Relaxed structures: Cu6TaVTe8

One point defect at a time was put into Cu6TaVTe8: Te-on-Cu antisite (site 1 of 3); Te vacancy (next to 3 Cu and 1 V); Ta-on-Te antisite (next to 3 Cu and 1 Ta). The perfect cell has 32 atoms. Its lattice was held, and the atoms relaxed.

Cu6TaVTe8 (P-4m2), relaxed in PBEsol:
{"group": "P-4m2", "cell": {"a": 8.243, "c": 5.827}, "sites": [["Cu", "1a", 0, 0, 0], ["Cu", "1b", 0.5, 0.5, 0], ["Cu", "4i", 0.2502, 0.2502, 0.5], ["Ta", "1c", 0.5, 0.5, 0.5], ["Te", "4j", 0, 0.2533, 0.2466], ["Te", "4k", 0.2371, 0.5, 0.763], ["V", "1d", 0, 0, 0.5]]}

A neutral Te-on-Cu antisite (site 1 of 3) in Cu6TaVTe8 (P-4m2), 32-atom cell, spin-polarized, relaxed in PBEsol:
{"group": "I-42m", "cell": {"a": 11.658, "c": 11.653}, "sites": [["Cu", "2b", 0, 0, 0.5], ["Cu", "4c", 0, 0.5, 0], ["Cu", "16j", 0.0003, 0.2521, 0.2474], ["Ta", "4d", 0, 0.5, 0.25], ["Te", "2a", 0, 0, 0], ["Te", "8i", 0.123, 0.123, 0.6304], ["Te", "8i", 0.1539, 0.1539, 0.1336], ["Te", "16j", 0.1304, 0.3682, 0.3828], ["V", "4e", 0, 0, 0.2308]]}

A neutral Te vacancy (next to 3 Cu and 1 V) in Cu6TaVTe8 (P-4m2), 32-atom cell, relaxed in PBEsol:
31
Lattice="8.2435 0 5.8266 -8.2435 0 5.8266 0 -8.2435 -5.8266" pbc="T T T"
Cu -0.013 -8.192 -5.78
V -0.013 -8.185 -2.868
Te 6.136 -8.196 -1.454
Te -2.03 -4.135 -1.411
Te 2.004 -4.135 -1.411
Te -1.991 -8.177 -1.279
Te 1.965 -8.177 -1.279
Cu -0.013 -7.764 0.565
Te -3.975 -6.309 1.401
Te 3.949 -6.309 1.401
Te -0.013 -2.029 1.499
Cu -1.53 -6.328 2.612
Cu 1.504 -6.328 2.612
Cu -6.114 -6.221 2.908
Cu 6.088 -6.221 2.908
Ta -4.077 -4.132 2.885
Ta 4.051 -4.132 2.885
Cu -6.148 -2.066 2.896
Cu 6.122 -2.066 2.896
Cu -2.059 -2.012 3.015
Cu 2.033 -2.012 3.015
Te -1.887 -4.226 4.347
Te 1.861 -4.226 4.347
Te 2.082 -8.196 4.373
Cu -4.065 -4.164 5.798
Cu 4.039 -4.164 5.798
Te -4.179 -1.96 7.196
Te -0.013 -2.031 7.238
Te 4.153 -1.96 7.196
Te -0.013 -6.104 7.31
V -0.013 -0.144 8.863

A neutral Ta-on-Te antisite (next to 3 Cu and 1 Ta) in Cu6TaVTe8 (P-4m2), 32-atom cell, spin-polarized, relaxed in PBEsol:
32
Lattice="8.2435 0 5.8266 -8.2435 0 5.8266 0 -8.2435 -5.8266" pbc="T T T"
V 0.025 -8.222 -2.883
Te -2.108 -8.209 -1.471
Te 2.119 -8.213 -1.396
Te 6.125 -8.213 -1.396
Te -1.962 -4.115 -1.38
Te 1.984 -4.138 -1.345
Cu -8.232 -8.236 0.006
Cu -0.011 -8.236 0.006
Cu 4.122 -4.264 0.085
Ta 4.122 -6.475 1.267
Te -4.122 -6.233 1.373
Te 0.051 -6.151 1.447
Te 8.193 -6.151 1.447
Te 0.041 -2.07 1.474
Cu 2.188 -6.182 2.824
Cu 6.056 -6.182 2.824
Ta 4.122 -4.302 2.789
V -0.025 -8.222 2.944
Cu -6.186 -6.164 2.912
Cu -2.058 -6.164 2.912
Ta -4.122 -4.07 2.911
Cu -6.193 -2.057 2.924
Cu -2.05 -2.057 2.924
Cu 2.113 -2.051 2.953
Cu 6.13 -2.051 2.953
Te 2.108 -8.209 4.356
Te 1.962 -4.115 4.446
Te -1.984 -4.138 4.482
Cu 4.122 -4.06 5.809
Te -4.122 -1.965 7.207
Te 4.122 -1.885 7.213
Te -0.041 -2.07 7.301
